Relaxed structures from a DFT study of pyridine adsorbed on hydroxylated monoclinic ZrO2(-111), with 4.5 bridging OH per nm²

They can include metastable forms and reference structures, such as a clean host or a free molecule. Learned potentials proposed many of the starting structures, and made any amorphous part.

A slab (C5H17NO78Zr36), relaxed in r2SCAN+rVV10 with the first 45 atoms held:
137
Lattice="11.9703 0 0 -4.9808 11.1149 0 0 0 31" pbc="T T F"
H 0.136 2.003 5.001
H 6.455 5.707 5.001
H 0.808 9.414 5
H 7.439 2.711 5.131
H 1.79 6.416 5.131
H -3.862 10.115 5.135
O -0.314 2.757 5.399
O 6.005 6.461 5.4
O 0.357 10.167 5.4
O 7.946 3.331 5.665
O 2.297 7.037 5.664
O -3.355 10.739 5.665
O 10.665 0.424 6.316
O 5.014 4.129 6.315
O -0.636 7.834 6.316
O 4.149 0.677 6.63
O 8.146 0.699 6.563
Zr 9.684 2.355 6.648
O -1.501 4.382 6.631
O 2.496 4.404 6.561
Zr 4.033 6.059 6.648
O -3.155 8.109 6.562
O 4.819 8.087 6.63
Zr -1.617 9.764 6.647
Zr 3.741 2.632 7.046
Zr -1.91 6.337 7.046
Zr 4.411 10.042 7.046
Zr 6.226 0.108 7.101
Zr 0.575 3.813 7.1
Zr 6.894 7.518 7.101
O 1.75 2.014 7.175
O 8.07 5.719 7.178
O 2.42 9.424 7.178
Zr 0.501 0.4 7.405
Zr 6.821 4.106 7.405
Zr 1.17 7.811 7.405
O 5.89 2.14 7.743
O 0.24 5.845 7.743
O 6.559 9.55 7.743
O -0.659 2.231 8.026
O 5.661 5.936 8.027
O 0.011 9.641 8.027
O 8.57 3.07 8.241
O 2.919 6.775 8.241
O -2.731 10.48 8.24
O 3.799 3.01 8.988
O -1.85 6.723 8.984
O 4.465 10.427 8.995
O 6.694 0.196 9.327
O 1.037 3.899 9.313
O 7.349 7.611 9.32
O 0.242 0.319 9.545
O 6.561 4.016 9.546
O 0.913 7.727 9.546
Zr 5.569 2.026 9.844
Zr -0.086 5.735 9.842
Zr 6.213 9.453 9.869
O 4.249 0.464 10.005
O -1.405 4.172 10
O 4.91 7.872 10.013
Zr -0.281 2.34 10.164
Zr 6.037 6.046 10.162
Zr 0.393 9.755 10.17
Zr 8.621 3.559 10.255
Zr 2.967 7.258 10.261
Zr -2.679 10.969 10.256
O 9.745 1.732 10.424
O 4.09 5.427 10.417
O -1.555 9.138 10.421
Zr 8.451 0.149 10.617
Zr 2.775 3.861 10.583
Zr -2.878 7.574 10.572
O 1.777 1.875 10.884
O 8.095 5.586 10.869
O 2.447 9.284 10.896
O 7.31 1.992 11.122
O 1.648 5.694 11.11
O -3.993 9.411 11.104
O 4.538 2.873 11.441
O -1.112 6.583 11.437
O 5.209 10.29 11.478
O -0.213 2.865 12.182
O 6.094 6.534 12.188
O 0.441 10.254 12.197
O 8.99 3.691 12.386
O 3.337 7.348 12.392
O -2.302 11.077 12.392
O 8.09 0.046 12.733
O 2.447 3.753 12.692
O -3.203 7.461 12.675
Zr 1.522 1.779 13.02
Zr 7.845 5.492 13.007
Zr 2.198 9.187 13.027
O 0.262 0.183 13.236
O 6.582 3.89 13.242
Zr 7.755 2.099 13.308
Zr 2.115 5.787 13.326
O 0.935 7.59 13.26
Zr -3.542 9.498 13.3
Zr 4.596 3.257 13.377
Zr -1.052 6.976 13.37
Zr 5.267 10.688 13.493
O 9.827 1.57 13.747
Zr -1.345 3.571 13.751
O 4.19 5.216 13.8
Zr 4.966 7.235 13.77
O -1.468 8.932 13.797
O 6.525 8.873 13.837
Zr -0.686 10.95 13.783
O 5.839 1.5 13.878
O 0.189 5.202 13.865
O 3.316 1.759 14.121
O -2.33 5.484 14.115
O 3.988 9.132 14.11
O 0.372 2.568 14.763
O 6.716 6.259 14.767
O 1.056 9.976 14.771
O 8.623 3.158 15.036
O 2.984 6.824 15.038
O -2.69 10.539 15.031
H 7.255 6.9 15.241
H 0.887 3.207 15.268
H 1.567 10.636 15.254
H 1.826 0.177 15.414
H 8.158 3.91 15.419
H 2.53 7.583 15.421
N 5.645 10.885 15.961
H 9.643 1.584 16.066
H 6.655 9.106 16.056
C 10.176 0.836 16.641
C 6.309 9.945 16.646
C 10.375 0.993 18.004
C 6.561 10.031 18.006
H 9.986 1.874 18.498
H 7.115 9.244 18.499
C 11.076 0.022 18.702
H 11.255 0.122 19.766

A slab (C5H17NO78Zr36), relaxed in r2SCAN+rVV10 with the first 45 atoms held:
137
Lattice="11.9703 0 0 -4.9808 11.1149 0 0 0 31" pbc="T T F"
H 0.136 2.003 5.001
H 6.455 5.707 5.001
H 0.808 9.414 5
H 7.439 2.711 5.131
H 1.79 6.416 5.131
H -3.862 10.115 5.135
O -0.314 2.757 5.399
O 6.005 6.461 5.4
O 0.357 10.167 5.4
O 7.946 3.331 5.665
O 2.297 7.037 5.664
O -3.355 10.739 5.665
O 10.665 0.424 6.316
O 5.014 4.129 6.315
O -0.636 7.834 6.316
O 4.149 0.677 6.63
O 8.146 0.699 6.563
Zr 9.684 2.355 6.648
O -1.501 4.382 6.631
O 2.496 4.404 6.561
Zr 4.033 6.059 6.648
O -3.155 8.109 6.562
O 4.819 8.087 6.63
Zr -1.617 9.764 6.647
Zr 3.741 2.632 7.046
Zr -1.91 6.337 7.046
Zr 4.411 10.042 7.046
Zr 6.226 0.108 7.101
Zr 0.575 3.813 7.1
Zr 6.894 7.518 7.101
O 1.75 2.014 7.175
O 8.07 5.719 7.178
O 2.42 9.424 7.178
Zr 0.501 0.4 7.405
Zr 6.821 4.106 7.405
Zr 1.17 7.811 7.405
O 5.89 2.14 7.743
O 0.24 5.845 7.743
O 6.559 9.55 7.743
O -0.659 2.231 8.026
O 5.661 5.936 8.027
O 0.011 9.641 8.027
O 8.57 3.07 8.241
O 2.919 6.775 8.241
O -2.731 10.48 8.24
O 3.798 3.01 8.988
O -1.85 6.723 8.985
O 4.464 10.427 8.995
O 6.694 0.196 9.327
O 1.037 3.899 9.313
O 7.348 7.61 9.32
O 0.242 0.318 9.545
O 6.561 4.015 9.546
O 0.913 7.727 9.546
Zr 5.568 2.025 9.844
Zr -0.087 5.734 9.842
Zr 6.213 9.453 9.869
O 4.248 0.464 10.006
O -1.405 4.171 10
O 4.909 7.872 10.013
Zr -0.282 2.339 10.164
Zr 6.036 6.046 10.161
Zr 0.392 9.755 10.17
Zr 8.621 3.558 10.255
Zr 2.967 7.258 10.261
Zr -2.68 10.969 10.256
O 9.745 1.732 10.424
O 4.09 5.426 10.416
O -1.555 9.138 10.421
Zr 8.45 0.148 10.617
Zr 2.775 3.86 10.583
Zr -2.878 7.573 10.573
O 1.776 1.875 10.884
O 8.095 5.585 10.869
O 2.446 9.283 10.896
O 7.309 1.991 11.122
O 1.647 5.693 11.11
O -3.994 9.411 11.105
O 4.538 2.872 11.441
O -1.112 6.583 11.437
O 5.208 10.29 11.477
O -0.214 2.864 12.183
O 6.093 6.534 12.188
O 0.44 10.254 12.198
O 8.989 3.69 12.386
O 3.336 7.346 12.392
O -2.304 11.077 12.393
O 8.09 0.046 12.733
O 2.447 3.752 12.693
O -3.204 7.461 12.676
Zr 1.521 1.778 13.021
Zr 7.845 5.491 13.007
Zr 2.197 9.187 13.026
O 0.261 0.183 13.238
O 6.581 3.89 13.242
Zr 7.755 2.098 13.308
Zr 2.113 5.786 13.326
O 0.934 7.589 13.26
Zr -3.544 9.498 13.302
Zr 4.595 3.256 13.377
Zr -1.054 6.976 13.371
Zr 5.265 10.688 13.492
O 9.827 1.569 13.749
Zr -1.345 3.57 13.752
O 4.19 5.215 13.801
Zr 4.965 7.234 13.769
O -1.469 8.931 13.799
O 6.523 8.873 13.837
Zr -0.687 10.949 13.784
O 5.839 1.499 13.879
O 0.188 5.201 13.866
O 3.315 1.758 14.121
O -2.33 5.484 14.115
O 3.986 9.13 14.107
O 0.37 2.567 14.764
O 6.716 6.259 14.767
O 1.056 9.976 14.77
O 8.623 3.158 15.036
O 2.983 6.823 15.038
O -2.694 10.538 15.032
H 7.257 6.901 15.239
H 0.885 3.206 15.269
H 1.567 10.634 15.254
H 1.82 0.175 15.414
H 8.158 3.911 15.419
H 2.527 7.582 15.42
N 5.597 10.861 15.967
H 9.624 1.575 16.068
H 6.571 9.061 16.064
C 10.107 0.799 16.65
C 6.202 9.887 16.66
C 10.22 0.908 18.029
C 6.364 9.923 18.035
H 9.815 1.78 18.526
H 6.87 9.108 18.536
C 5.872 11.013 18.737
H 5.98 11.073 19.814

A slab (C5H17NO78Zr36), relaxed in r2SCAN+rVV10 with the first 45 atoms held:
137
Lattice="11.9703 0 0 -4.9808 11.1149 0 0 0 31" pbc="T T F"
H 0.136 2.003 5.001
H 6.455 5.707 5.001
H 0.808 9.414 5
H 7.439 2.711 5.131
H 1.79 6.416 5.131
H -3.862 10.115 5.135
O -0.314 2.757 5.399
O 6.005 6.461 5.4
O 0.357 10.167 5.4
O 7.946 3.331 5.665
O 2.297 7.037 5.664
O -3.355 10.739 5.665
O 10.665 0.424 6.316
O 5.014 4.129 6.315
O -0.636 7.834 6.316
O 4.149 0.677 6.63
O 8.146 0.699 6.563
Zr 9.684 2.355 6.648
O -1.501 4.382 6.631
O 2.496 4.404 6.561
Zr 4.033 6.059 6.648
O -3.155 8.109 6.562
O 4.819 8.087 6.63
Zr -1.617 9.764 6.647
Zr 3.741 2.632 7.046
Zr -1.91 6.337 7.046
Zr 4.411 10.042 7.046
Zr 6.226 0.108 7.101
Zr 0.575 3.813 7.1
Zr 6.894 7.518 7.101
O 1.75 2.014 7.175
O 8.07 5.719 7.178
O 2.42 9.424 7.178
Zr 0.501 0.4 7.405
Zr 6.821 4.106 7.405
Zr 1.17 7.811 7.405
O 5.89 2.14 7.743
O 0.24 5.845 7.743
O 6.559 9.55 7.743
O -0.659 2.231 8.026
O 5.661 5.936 8.027
O 0.011 9.641 8.027
O 8.57 3.07 8.241
O 2.919 6.775 8.241
O -2.731 10.48 8.24
O 3.79 3.014 8.979
O -1.864 6.692 8.998
O 4.474 10.423 8.987
O 6.679 0.18 9.304
O 1.024 3.907 9.312
O 7.359 7.592 9.334
O 0.244 0.311 9.544
O 6.568 4.027 9.54
O 0.909 7.721 9.544
Zr 5.559 2.03 9.841
Zr -0.095 5.734 9.845
Zr 6.232 9.442 9.855
O 4.252 0.465 10.043
O 4.923 7.88 10.028
O -1.405 4.163 10.066
Zr -0.271 2.335 10.16
Zr 6.038 6.038 10.173
Zr 0.39 9.739 10.167
Zr 8.614 3.531 10.288
Zr 2.968 7.273 10.258
Zr -2.677 10.957 10.253
O 9.755 1.724 10.435
O 4.082 5.454 10.395
O -1.574 9.123 10.394
Zr 8.423 0.16 10.568
Zr 2.778 3.882 10.572
Zr -2.877 7.557 10.607
O 1.798 1.875 10.858
O 8.098 5.54 10.932
O 2.456 9.29 10.881
O 7.297 1.986 11.063
O 1.648 5.71 11.116
O -3.999 9.4 11.124
O 4.565 2.986 11.402
O -1.098 6.603 11.455
O 5.23 10.314 11.45
O -0.195 2.814 12.189
O 6.077 6.484 12.21
O 0.413 10.124 12.184
O 3.328 7.373 12.398
O -2.309 11.065 12.39
O 8.929 3.592 12.525
O 8.124 0.048 12.659
O 2.449 3.752 12.673
O -3.227 7.441 12.709
Zr 1.559 1.766 13
Zr 2.171 9.198 13.036
Zr 7.81 5.447 13.063
O 0.258 0.193 13.266
Zr 2.14 5.8 13.323
O 0.942 7.582 13.348
Zr -3.546 9.494 13.325
O 5.673 1.415 13.447
Zr 7.679 1.976 13.404
Zr 4.575 3.246 13.36
Zr -1.058 6.961 13.394
Zr 5.257 10.716 13.392
O 6.6 3.839 13.544
Zr -1.251 3.564 13.767
O 4.176 5.236 13.782
Zr 4.955 7.262 13.793
O -1.483 8.901 13.812
Zr -0.682 10.95 13.772
O 0.203 5.184 13.853
O 6.502 8.928 13.874
O 9.815 1.591 13.965
O -2.334 5.431 14.111
O 4 9.195 14.104
O 3.304 1.786 14.155
O 0.503 2.559 14.73
O 1.105 10.119 14.733
O 6.718 6.354 14.79
O 3.042 6.864 15.044
O -2.658 10.556 15.024
H 7.2 7.108 15.149
H 1.626 10.864 15.116
H 1.019 3.19 15.241
H 1.89 0.22 15.392
O 7.473 1.379 15.36
H 2.594 7.625 15.43
H 8.306 1.3 15.832
H 8.814 5.066 16.105
N 10.046 3.422 16.153
H -0.77 1.738 16.368
C 9.112 4.212 16.699
C 10.447 2.346 16.852
C 8.54 3.956 17.936
C 9.933 2.028 18.096
H 7.774 4.62 18.314
H 10.293 1.148 18.614
C 8.954 2.844 18.649
H 8.521 2.61 19.614

A slab (C5H17NO78Zr36), relaxed in r2SCAN+rVV10 with the first 45 atoms held:
137
Lattice="11.9703 0 0 -4.9808 11.1149 0 0 0 31" pbc="T T F"
H 0.136 2.003 5.001
H 6.455 5.707 5.001
H 0.808 9.414 5
H 7.439 2.711 5.131
H 1.79 6.416 5.131
H -3.862 10.115 5.135
O -0.314 2.757 5.399
O 6.005 6.461 5.4
O 0.357 10.167 5.4
O 7.946 3.331 5.665
O 2.297 7.037 5.664
O -3.355 10.739 5.665
O 10.665 0.424 6.316
O 5.014 4.129 6.315
O -0.636 7.834 6.316
O 4.149 0.677 6.63
O 8.146 0.699 6.563
Zr 9.684 2.355 6.648
O -1.501 4.382 6.631
O 2.496 4.404 6.561
Zr 4.033 6.059 6.648
O -3.155 8.109 6.562
O 4.819 8.087 6.63
Zr -1.617 9.764 6.647
Zr 3.741 2.632 7.046
Zr -1.91 6.337 7.046
Zr 4.411 10.042 7.046
Zr 6.226 0.108 7.101
Zr 0.575 3.813 7.1
Zr 6.894 7.518 7.101
O 1.75 2.014 7.175
O 8.07 5.719 7.178
O 2.42 9.424 7.178
Zr 0.501 0.4 7.405
Zr 6.821 4.106 7.405
Zr 1.17 7.811 7.405
O 5.89 2.14 7.743
O 0.24 5.845 7.743
O 6.559 9.55 7.743
O -0.659 2.231 8.026
O 5.661 5.936 8.027
O 0.011 9.641 8.027
O 8.57 3.07 8.241
O 2.919 6.775 8.241
O -2.731 10.48 8.24
O 3.795 3.014 8.996
O -1.853 6.713 8.989
O 4.469 10.429 8.984
O 6.679 0.202 9.321
O 1.043 3.9 9.327
O 7.357 7.604 9.312
O 0.243 0.316 9.546
O 6.562 4.023 9.545
O 0.91 7.72 9.546
Zr -0.083 5.731 9.845
Zr 6.233 9.438 9.842
Zr 5.545 2.042 9.866
O 4.24 0.463 10.018
O -1.402 4.169 10.01
O 4.913 7.877 9.999
Zr -0.278 2.343 10.169
Zr 6.039 6.045 10.164
Zr 0.386 9.751 10.163
Zr 8.621 3.56 10.258
Zr 2.97 7.263 10.255
Zr -2.684 10.959 10.263
O 9.743 1.73 10.419
O 4.094 5.436 10.424
O -1.56 9.13 10.414
Zr 8.422 0.165 10.572
Zr 2.797 3.854 10.616
Zr -2.875 7.566 10.584
O 1.779 1.869 10.896
O 8.096 5.58 10.886
O 2.443 9.29 10.869
O 7.304 2.004 11.112
O 1.659 5.696 11.122
O -4.003 9.396 11.111
O -1.11 6.579 11.443
O 5.206 10.294 11.431
O 4.548 2.886 11.477
O -0.229 2.834 12.195
O 6.112 6.573 12.175
O 0.44 10.238 12.189
O 8.983 3.67 12.396
O 3.341 7.394 12.389
O -2.322 11.045 12.396
O 8.091 0.05 12.673
O 2.438 3.745 12.727
O -3.202 7.453 12.694
Zr 1.524 1.769 13.025
Zr 7.843 5.498 13.025
Zr 2.191 9.196 13.01
O 0.933 7.592 13.246
O 0.264 0.172 13.286
Zr 7.764 2.087 13.304
O 6.59 3.887 13.302
Zr 2.109 5.8 13.308
Zr -3.541 9.482 13.34
Zr -1.053 6.958 13.382
Zr 5.261 10.675 13.365
Zr 4.592 3.267 13.483
Zr 4.979 7.289 13.748
O 9.831 1.518 13.779
Zr -1.352 3.537 13.784
O 4.172 5.261 13.759
O -1.459 8.916 13.798
O 6.489 8.887 13.806
Zr -0.688 10.932 13.774
O 5.857 1.462 13.85
O 0.196 5.2 13.882
O 3.315 1.719 14.108
O -2.327 5.453 14.112
O 3.979 9.199 14.124
O 0.387 2.566 14.771
O 6.636 6.251 14.766
O 1.061 9.96 14.77
O 8.666 3.119 15.048
O 2.975 6.862 15.039
O -2.657 10.525 15.042
H 0.898 3.232 15.245
H 6.282 5.452 15.175
H 1.598 10.608 15.237
H 1.868 0.169 15.424
H 8.256 3.896 15.443
H 2.511 7.617 15.419
N 4.899 3.467 15.984
H 6.072 1.79 16.068
H 3.743 5.179 16.099
C 5.576 2.538 16.674
C 4.262 4.423 16.68
C 5.647 2.525 18.057
C 4.276 4.475 18.067
H 6.216 1.752 18.556
H 3.743 5.269 18.573
C 4.981 3.511 18.771
H 5.016 3.528 19.853

A slab (C5H17NO78Zr36), relaxed in r2SCAN+rVV10 with the first 45 atoms held:
137
Lattice="11.9703 0 0 -4.9808 11.1149 0 0 0 31" pbc="T T F"
H 0.136 2.003 5.001
H 6.455 5.707 5.001
H 0.808 9.414 5
H 7.439 2.711 5.131
H 1.79 6.416 5.131
H -3.862 10.115 5.135
O -0.314 2.757 5.399
O 6.005 6.461 5.4
O 0.357 10.167 5.4
O 7.946 3.331 5.665
O 2.297 7.037 5.664
O -3.355 10.739 5.665
O 10.665 0.424 6.316
O 5.014 4.129 6.315
O -0.636 7.834 6.316
O 4.149 0.677 6.63
O 8.146 0.699 6.563
Zr 9.684 2.355 6.648
O -1.501 4.382 6.631
O 2.496 4.404 6.561
Zr 4.033 6.059 6.648
O -3.155 8.109 6.562
O 4.819 8.087 6.63
Zr -1.617 9.764 6.647
Zr 3.741 2.632 7.046
Zr -1.91 6.337 7.046
Zr 4.411 10.042 7.046
Zr 6.226 0.108 7.101
Zr 0.575 3.813 7.1
Zr 6.894 7.518 7.101
O 1.75 2.014 7.175
O 8.07 5.719 7.178
O 2.42 9.424 7.178
Zr 0.501 0.4 7.405
Zr 6.821 4.106 7.405
Zr 1.17 7.811 7.405
O 5.89 2.14 7.743
O 0.24 5.845 7.743
O 6.559 9.55 7.743
O -0.659 2.231 8.026
O 5.661 5.936 8.027
O 0.011 9.641 8.027
O 8.57 3.07 8.241
O 2.919 6.775 8.241
O -2.731 10.48 8.24
O 3.797 3.01 8.988
O -1.854 6.721 8.986
O 4.467 10.423 8.991
O 6.688 0.197 9.322
O 1.035 3.896 9.313
O 7.352 7.609 9.318
O 0.243 0.316 9.545
O 6.56 4.019 9.544
O 0.91 7.726 9.547
Zr 5.563 2.03 9.844
Zr -0.089 5.734 9.842
Zr 6.228 9.444 9.85
O 4.248 0.463 10.014
O -1.405 4.168 10.005
O 4.913 7.875 10.014
Zr -0.283 2.339 10.168
Zr 6.034 6.046 10.166
Zr 0.388 9.751 10.174
Zr 8.62 3.559 10.258
Zr 2.965 7.262 10.265
Zr -2.679 10.966 10.264
O 9.742 1.729 10.419
O 4.09 5.429 10.417
O -1.556 9.136 10.425
Zr 8.431 0.157 10.593
Zr 2.774 3.862 10.582
Zr -2.878 7.57 10.582
O 1.778 1.872 10.886
O 8.092 5.584 10.878
O 2.443 9.287 10.889
O 7.304 1.996 11.114
O 1.648 5.691 11.104
O -3.996 9.41 11.112
O 4.54 2.884 11.439
O -1.12 6.577 11.436
O 5.218 10.299 11.452
O -0.215 2.847 12.19
O 6.092 6.54 12.193
O 0.44 10.249 12.207
O 8.99 3.674 12.389
O 3.34 7.348 12.39
O -2.302 11.076 12.405
O 8.096 0.049 12.696
O 2.449 3.751 12.691
O -3.207 7.46 12.684
Zr 1.531 1.779 13.024
Zr 7.845 5.489 13.018
Zr 2.19 9.191 13.033
O 0.931 7.576 13.221
O 0.271 0.184 13.282
Zr 7.759 2.086 13.313
O 6.587 3.89 13.26
Zr 2.11 5.785 13.321
Zr -3.528 9.499 13.324
Zr 4.598 3.26 13.379
Zr -1.053 6.968 13.372
Zr 5.271 10.672 13.401
O 5.835 1.504 13.846
O 9.841 1.539 13.754
Zr -1.351 3.551 13.768
O 4.188 5.222 13.812
Zr 4.969 7.24 13.777
O -1.468 8.921 13.801
Zr -0.661 10.952 13.807
O 0.189 5.194 13.87
O 6.526 8.894 13.857
O 3.322 1.764 14.129
O -2.33 5.472 14.115
O 4.001 9.148 14.078
O 0.379 2.561 14.778
O 6.716 6.277 14.77
O 1.068 9.957 14.754
O 8.652 3.142 15.032
O 2.956 6.839 15.03
O -2.648 10.545 15.05
H 7.231 6.947 15.233
H 0.888 3.214 15.271
H 1.899 0.207 15.42
H 8.198 3.896 15.425
H 2.48 7.593 15.396
H 1.587 10.329 15.492
H 11.152 0.701 16.206
H 8.743 1.222 16.189
C 9.073 0.229 16.478
C 5.455 11.05 16.491
N 3.144 10.458 16.802
H 6.909 9.518 16.904
C 5.857 9.779 16.888
C 3.549 9.245 17.184
C 4.883 8.86 17.251
H 2.764 8.541 17.448
H 5.14 7.856 17.57
